Relaxed structures from a DFT study of a C vacancy near the interface of SiO2 on the polar faces of 4H-SiC

They can include metastable forms and reference structures, such as a clean host or a free molecule. Learned potentials proposed many of the starting structures, and made any amorphous part.

A periodic cell (C181H16O126Si240, charge +1, net moment 1 μB), relaxed in HSE06:
563
Lattice="10.6704 11.089 0 -11.524 11.089 0 -0.8096 0.6209 25.9901" pbc="T T T"
C 4.06 4.633 0.513
C 3.633 15.722 0.513
C 3.168 7.624 0.637
C 2.741 18.712 0.636
C 0.97 5.299 0.733
C -4.941 6.861 0.712
C 6.155 6.863 0.711
C -2.822 9.029 0.71
C 8.272 9.031 0.711
C -3.559 12.134 0.738
C 7.537 12.135 0.744
C -6.589 12.722 0.654
C 4.508 12.722 0.66
C 0.543 16.389 0.733
C 1.887 2.38 0.77
C -1.083 3.051 0.803
C -1.912 6.066 0.817
C 0.184 8.288 0.817
C -5.791 9.815 0.788
C 5.305 9.817 0.793
C -8.78 10.56 0.768
C 2.319 10.559 0.772
C -0.671 11.2 0.777
C 10.424 11.202 0.778
C 1.461 13.469 0.774
C -1.508 14.14 0.8
C -4.491 14.979 0.784
C 6.606 14.978 0.791
C -2.339 17.157 0.812
C -0.245 19.379 0.814
Si 2.752 5.851 1.177
Si -7.897 13.986 1.237
Si 3.202 13.986 1.243
Si 2.325 16.94 1.178
Si -6.221 8.084 1.336
Si 4.875 8.086 1.339
Si -4.062 10.325 1.274
Si 7.034 10.327 1.28
Si -5.788 16.219 1.297
Si 5.309 16.217 1.301
Si 1.467 19.907 1.349
Si 0.607 3.578 1.394
Si -2.36 4.319 1.401
Si -0.225 6.583 1.446
Si -3.243 7.32 1.356
Si 1.896 8.817 1.353
Si -1.115 9.498 1.385
Si -7.063 11.042 1.363
Si 4.035 11.043 1.371
Si -10.066 11.75 1.387
Si 1.034 11.749 1.391
Si -4.926 13.264 1.352
Si 6.17 13.264 1.362
Si 0.181 14.667 1.394
Si -2.785 15.41 1.393
Si -0.653 17.673 1.443
Si -3.671 18.411 1.354
Si -1.544 20.589 1.384
Si -1.888 12.452 1.503
Si 9.206 12.454 1.509
C 2.751 5.842 3.13
C 2.325 16.931 3.131
C -3.22 7.318 3.239
C -6.218 8.071 3.22
C 4.878 8.072 3.224
C 1.906 8.803 3.241
C -4.061 10.31 3.192
C 7.034 10.312 3.199
C -7.062 11.035 3.242
C -4.927 13.24 3.237
C 6.168 13.24 3.247
C -7.903 13.987 3.164
C 3.195 13.987 3.17
C -5.796 16.201 3.198
C 5.301 16.2 3.203
C -3.648 18.408 3.238
C 1.478 19.894 3.236
C 0.62 3.607 3.272
C -2.361 4.356 3.273
C -0.22 6.57 3.3
C -1.096 9.519 3.266
C 4.036 11.035 3.25
C -10.056 11.756 3.267
C 1.044 11.755 3.27
C -1.918 12.474 3.336
C 9.176 12.476 3.343
C 0.194 14.697 3.272
C -2.786 15.449 3.264
C -0.647 17.661 3.296
C -1.525 20.61 3.266
Si 2.341 4.126 3.82
Si 4.448 6.341 3.824
Si -4.505 8.57 3.834
Si 6.591 8.572 3.837
Si -6.214 14.477 3.834
Si 4.883 14.476 3.847
Si 1.916 15.215 3.824
Si 4.022 17.43 3.825
Si 0.211 1.895 3.925
Si -0.651 4.842 3.897
Si -3.66 5.594 3.857
Si 1.499 7.07 3.856
Si -1.515 7.802 3.891
Si -7.491 9.304 3.859
Si 3.607 9.307 3.869
Si 0.62 10.024 3.884
Si -2.37 10.749 3.898
Si 8.725 10.75 3.903
Si -5.35 11.515 3.851
Si 5.744 11.517 3.866
Si -8.34 12.267 3.85
Si 2.759 12.267 3.861
Si -0.213 12.983 3.923
Si -3.218 13.724 3.878
Si 7.871 13.722 3.896
Si -1.077 15.934 3.892
Si -4.086 16.684 3.852
Si 1.071 18.161 3.852
Si -1.943 18.893 3.89
Si 0.191 21.114 3.881
C 2.344 4.125 5.732
C 4.453 6.343 5.73
C -4.507 8.565 5.735
C 6.589 8.566 5.737
C -5.35 11.504 5.742
C -6.209 14.471 5.734
C 4.886 14.47 5.748
C 1.918 15.215 5.736
C -4.082 16.685 5.746
C 4.028 17.433 5.731
C 1.068 18.164 5.749
C 0.201 1.896 5.8
C -0.653 4.847 5.777
C -3.655 5.595 5.75
C 1.496 7.07 5.753
C -1.511 7.805 5.774
C -7.49 9.299 5.751
C 3.607 9.303 5.764
C 0.623 10.027 5.779
C -2.372 10.753 5.779
C 8.723 10.754 5.784
C 5.743 11.506 5.758
C -8.34 12.261 5.754
C 2.758 12.262 5.764
C -0.222 12.985 5.797
C -3.213 13.724 5.753
C 7.87 13.72 5.776
C -1.079 15.94 5.772
C -1.94 18.897 5.773
C 0.195 21.119 5.777
Si -4.923 13.23 6.333
Si 0.643 3.626 6.381
Si -2.369 4.36 6.374
Si 2.765 5.841 6.383
Si -0.214 6.576 6.372
Si -3.232 7.326 6.36
Si -6.211 8.067 6.366
Si 4.885 8.067 6.37
Si 1.909 8.796 6.39
Si -1.085 9.529 6.397
Si -4.081 10.276 6.386
Si 7.014 10.277 6.396
Si -7.059 11.021 6.36
Si 4.037 11.026 6.391
Si -10.042 11.757 6.399
Si 1.057 11.756 6.403
Si -1.941 12.484 6.376
Si 9.152 12.483 6.386
Si 6.158 13.226 6.378
Si -7.909 13.981 6.366
Si 3.187 13.982 6.387
Si 0.216 14.718 6.377
Si -2.793 15.451 6.364
Si -5.795 16.201 6.353
Si 5.303 16.2 6.36
Si 2.337 16.934 6.381
Si -0.641 17.669 6.368
Si -3.66 18.418 6.359
Si 1.482 19.888 6.385
Si -1.514 20.621 6.398
C -5.371 5.116 8.245
C -0.209 6.579 8.249
C -3.235 7.334 8.238
C -4.904 13.226 8.205
C -2.79 15.449 8.248
C -5.799 16.198 8.242
C -0.637 17.675 8.246
C -3.664 18.422 8.236
C 0.653 3.624 8.264
C -2.363 4.357 8.254
C 2.765 5.833 8.287
C -6.21 8.071 8.268
C 4.886 8.062 8.267
C -9.187 8.804 8.281
C 1.909 8.793 8.283
C -1.086 9.534 8.283
C -4.084 10.282 8.283
C 7.013 10.281 8.288
C -7.061 11.009 8.257
C 4.034 11.021 8.288
C -10.041 11.761 8.294
C 1.053 11.758 8.294
C -1.943 12.48 8.252
C 9.151 12.48 8.26
C 6.154 13.217 8.261
C -7.906 13.973 8.273
C 3.187 13.976 8.286
C 0.219 14.719 8.257
C 2.333 16.935 8.28
C -1.513 20.626 8.284
Si -1.053 3.104 8.849
Si -1.934 6.115 8.824
Si -6.596 12.737 8.806
Si -1.481 14.195 8.84
Si -4.529 14.949 8.811
Si 6.565 14.948 8.834
Si -2.36 17.208 8.817
Si 1.055 5.343 8.912
Si -4.933 6.836 8.885
Si -7.908 7.569 8.913
Si 3.19 7.56 8.917
Si 0.199 8.299 8.9
Si -2.801 9.046 8.899
Si -5.79 9.792 8.911
Si 5.307 9.784 8.921
Si -8.76 10.531 8.903
Si 2.333 10.521 8.915
Si -11.762 11.267 8.907
Si -0.663 11.265 8.902
Si -3.645 12.008 8.891
Si 7.446 12.008 8.916
Si 4.455 12.741 8.939
Si -9.602 13.486 8.922
Si 1.484 13.49 8.921
Si -7.486 15.684 8.917
Si 3.607 15.699 8.915
Si 0.627 16.437 8.906
Si -5.361 17.92 8.885
Si -0.228 19.394 8.897
Si -3.229 20.137 8.901
C -1.037 3.09 10.712
C -1.937 6.123 10.672
C -1.478 14.18 10.702
C -4.574 14.919 10.671
C 6.554 14.942 10.684
C -2.369 17.206 10.666
C 1.052 5.336 10.824
C -4.939 6.849 10.784
C 3.194 7.55 10.824
C -7.907 7.576 10.82
C 0.19 8.293 10.79
C -2.811 9.051 10.795
C -5.805 9.836 10.826
C 5.304 9.781 10.825
C 2.322 10.519 10.803
C -8.761 10.555 10.8
C -11.768 11.274 10.8
C -0.683 11.275 10.795
C -3.68 12.014 10.81
C 7.448 12.013 10.825
C -9.595 13.484 10.835
C 1.477 13.498 10.826
C -7.476 15.647 10.834
C 3.608 15.701 10.821
C 0.622 16.433 10.816
C -5.364 17.91 10.783
C -0.232 19.392 10.789
C -3.233 20.133 10.795
C 4.449 12.74 10.867
Si -2.365 4.355 11.09
Si -2.793 15.438 11.082
Si -5.331 5.1 11.386
Si -0.262 6.561 11.399
Si -3.219 7.302 11.386
Si -9.199 8.799 11.424
Si 1.893 8.793 11.419
Si -1.089 9.542 11.393
Si -4.081 10.28 11.443
Si 7.014 10.281 11.439
Si -10.066 11.764 11.419
Si 1.039 11.764 11.405
Si -5.76 16.181 11.395
Si -0.687 17.65 11.392
Si -3.648 18.387 11.384
Si -1.517 20.632 11.395
Si -1.516 1.425 11.457
Si 0.603 3.625 11.469
Si 2.756 5.828 11.466
Si -6.21 8.072 11.471
Si 4.897 8.058 11.466
Si 4.017 10.998 11.48
Si -1.941 12.521 11.454
Si -4.886 13.271 11.47
Si 6.174 13.256 11.45
Si 3.171 13.992 11.499
Si 0.175 14.711 11.452
Si 2.334 16.933 11.451
Si -7.112 10.977 11.554
Si -7.968 13.996 11.614
C -2.363 4.337 12.813
C -2.801 15.424 12.804
C -5.285 5.084 13.263
C -0.291 6.531 13.298
C -3.202 7.269 13.279
C -9.226 8.798 13.295
C 1.873 8.796 13.29
C -1.087 9.557 13.26
C -4.085 10.281 13.327
C 7.012 10.28 13.326
C -10.053 11.766 13.273
C 1.041 11.767 13.259
C -5.715 16.167 13.27
C -0.721 17.619 13.291
C -3.631 18.355 13.278
C -1.515 20.645 13.262
C -1.522 1.451 13.431
C 0.555 3.624 13.416
C 2.777 5.856 13.367
C -6.186 8.059 13.406
C 4.913 8.054 13.405
C -7.088 10.979 13.438
C 4.013 10.981 13.402
C -1.954 12.541 13.423
C -4.933 13.261 13.372
C 6.188 13.269 13.38
C 0.128 14.715 13.402
C 2.35 16.949 13.354
C -7.964 14.021 13.531
C 3.148 14.013 13.459
Si -0.915 4.794 13.847
Si -3.466 5.435 13.787
Si -1.508 7.814 13.845
Si -1.338 15.88 13.832
Si -3.894 16.528 13.787
Si -1.937 18.902 13.843
Si -2.75 2.882 13.873
Si -6.549 6.295 13.92
Si 4.548 6.302 13.927
Si 1.413 7.077 13.898
Si -10.493 10.043 13.89
Si 0.612 10.047 13.881
Si -2.371 10.771 13.929
Si 8.719 10.773 13.93
Si -3.17 13.972 13.868
Si 0.985 18.156 13.892
Si 0.212 1.871 14.002
Si -4.437 8.522 13.961
Si 6.657 8.527 13.959
Si 3.549 9.217 14.034
Si -5.357 11.51 13.98
Si 5.735 11.521 13.967
Si -8.382 12.234 13.996
Si 2.727 12.238 13.96
Si -0.208 12.962 13.988
Si -6.185 14.515 13.983
Si 4.915 14.506 13.958
Si 1.811 15.286 14.039
Si 2.215 4.214 14.077
Si -7.555 9.196 14.054
C -2.387 4.408 15.13
C -2.814 15.496 15.122
H 1.257 7.148 15.345
H 0.826 18.232 15.339
O -6.313 6.164 15.545
O -1.565 7.945 15.473
O -10.445 10.208 15.532
O 0.661 10.217 15.523
O -1.992 19.028 15.471
O 4.791 6.159 15.55
O -4.111 8.565 15.587
O 6.987 8.557 15.586
O 3.317 8.94 15.648
O -2.369 10.512 15.556
O 8.73 10.507 15.557
O 5.632 11.537 15.581
O -5.46 11.552 15.587
O -8.588 12.098 15.617
O 2.513 12.12 15.587
O -0.011 12.747 15.645
O -5.994 14.724 15.603
O 5.081 14.725 15.585
O 0.418 1.653 15.657
O 1.936 4.511 15.679
O -7.788 8.926 15.662
O 1.546 15.578 15.651
Si -2.615 9.003 16.127
Si -3.043 20.087 16.127
H -2.407 4.449 16.215
Si -10.019 11.621 16.236
Si 1.091 11.634 16.217
H -2.831 15.529 16.207
Si -6.349 16.008 16.53
Si 4.747 16.006 16.516
H -0.712 1.785 17.095
Si 2.378 5.15 17.112
O 2.435 6.762 17.094
Si -8.037 8.237 17.129
Si 3.069 8.257 17.115
Si 5.785 11.842 17.147
H -1.131 12.872 17.094
Si 1.956 16.219 17.093
O 1.998 17.834 17.09
Si -5.312 11.844 17.159
O -4.079 12.864 17.333
O 7.015 12.868 17.326
O -7.668 15.653 17.387
O 3.437 15.656 17.39
O -4.843 5.285 17.65
O -2.355 8.946 17.691
O -6.646 12.559 17.747
O 4.45 12.551 17.741
O -5.275 16.375 17.667
O -2.779 20.029 17.691
O -6.579 8.185 17.804
O 4.526 8.196 17.791
O -9.897 11.483 17.832
O 1.208 11.499 17.815
O -5.049 10.404 17.859
O 6.061 10.409 17.861
O -1.512 12.644 17.949
O -1.091 1.555 17.951
O -9.033 9.093 18.071
O 2.073 9.111 18.059
O 1.066 15.67 18.322
O 1.498 4.608 18.351
Si -2.922 13.251 18.393
Si 8.168 13.252 18.391
O -2.397 3.785 18.511
O -2.823 14.873 18.509
Si -5.535 9.07 18.645
Si 5.567 9.077 18.642
O -2.16 6.484 18.712
O -2.591 17.57 18.713
Si -2.718 7.99 18.939
Si 1.467 10.329 18.938
Si -3.147 19.077 18.94
O -4.329 8.076 19.042
Si -9.634 10.313 18.952
O -4.757 19.165 19.044
Si -6.989 13.311 19.147
Si 4.115 13.309 19.139
Si -5.234 5.042 19.247
O -8.55 13.698 19.272
O 2.555 13.697 19.271
Si -5.66 16.131 19.264
O -6.063 14.58 19.418
O 5.045 14.577 19.403
Si -2.415 5.077 19.489
Si -2.84 16.164 19.491
Si 1.875 3.714 19.664
H -6.286 5.936 19.717
O 0.06 10.022 19.654
Si 1.449 14.799 19.65
H -6.709 17.03 19.736
O -0.371 21.1 19.667
O -3.352 12.552 19.785
O 7.739 12.552 19.784
O -6.246 9.561 19.993
O 4.848 9.564 19.987
O -3.892 5.235 20.13
O -4.314 16.316 20.14
O 0.519 3.012 20.195
O -8.597 10.656 20.167
O 2.501 10.671 20.157
O 0.096 14.096 20.19
O -2.059 8.601 20.263
O -6.581 12.255 20.287
O 4.526 12.259 20.284
O -2.491 19.684 20.268
O -1.744 15.94 20.647
O -1.326 4.853 20.651
Si -7.049 10.768 20.677
Si 4.048 10.774 20.671
Si -1.011 9.691 20.817
Si -1.447 20.776 20.826
O 2.435 4.65 20.89
O 2.003 15.749 20.869
Si -0.524 3.602 21.298
O -1.85 10.981 21.315
O 9.237 10.978 21.316
Si -2.851 12.255 21.286
Si 8.239 12.255 21.284
Si -0.944 14.689 21.295
O -1.564 2.462 21.739
O -1.985 13.552 21.74
O 1.055 6.696 21.767
O 0.631 17.789 21.763
O -0.24 9.011 22.069
O -0.676 20.1 22.08
Si 1.651 5.245 22.185
O -6.581 10.684 22.224
O 4.511 10.687 22.22
O -4.176 12.026 22.208
O 6.916 12.027 22.208
Si 1.229 16.337 22.173
O 0.405 4.221 22.493
O -0.012 15.309 22.486
Si 0.196 7.635 22.766
Si -0.23 18.721 22.767
Si -5.472 11.529 23.068
Si 5.619 11.529 23.067
O -1.122 6.792 23.226
O -1.547 17.873 23.221
O 2.528 5.497 23.52
O 2.111 16.584 23.507
O -6.297 12.66 23.844
O 4.797 12.657 23.848
O 1.146 7.925 24.05
O -2.266 4.464 24.13
O -2.69 15.55 24.127
O 0.721 19.006 24.051
O -7.407 14.79 24.239
O 3.693 14.789 24.244
O -1.339 2.035 24.339
O -6.021 5.994 24.326
O -7.162 8.186 24.287
O -4.421 8.248 24.301
O 3.934 8.185 24.285
O -8.719 10.116 24.348
O 6.162 10.65 24.297
O -4.93 10.653 24.3
O -1.761 13.121 24.338
O -6.45 17.084 24.326
O -4.848 19.336 24.303
O 2.385 10.119 24.353
O -2.385 10.378 24.357
O 0.002 11.246 24.352
O -11.1 11.251 24.351
O -8.896 12.67 24.38
O 2.2 12.674 24.387
O -2.815 21.47 24.358
Si -1.504 5.878 24.493
Si -1.929 16.964 24.491
Si -7.845 16.264 24.616
Si 3.253 16.263 24.614
Si -5.78 7.515 24.834
Si 5.316 7.516 24.834
Si -8.658 8.562 24.776
Si 2.44 8.565 24.777
Si -3.781 9.674 24.846
Si 7.312 9.676 24.846
Si -7.444 13.293 24.759
Si 3.653 13.293 24.765
Si -9.599 11.323 24.916
Si 1.501 11.323 24.92
Si -1.462 11.628 24.905
Si 9.63 11.631 24.905
Si -2.3 3.123 25.07
Si -2.722 14.21 25.066
O -0.098 5.665 25.314
O -0.523 16.752 25.313
O -2.539 6.766 25.376
O -4.072 13.231 25.355
O 7.022 13.232 25.36
O -2.963 17.856 25.372
H 0.993 3.01 25.666
H -0.644 8.862 25.713
H -6.631 10.446 25.686
H 4.466 10.449 25.691
H 0.57 14.098 25.67
H -5.27 15.589 25.68
H 5.827 15.586 25.687
H -1.076 19.954 25.709
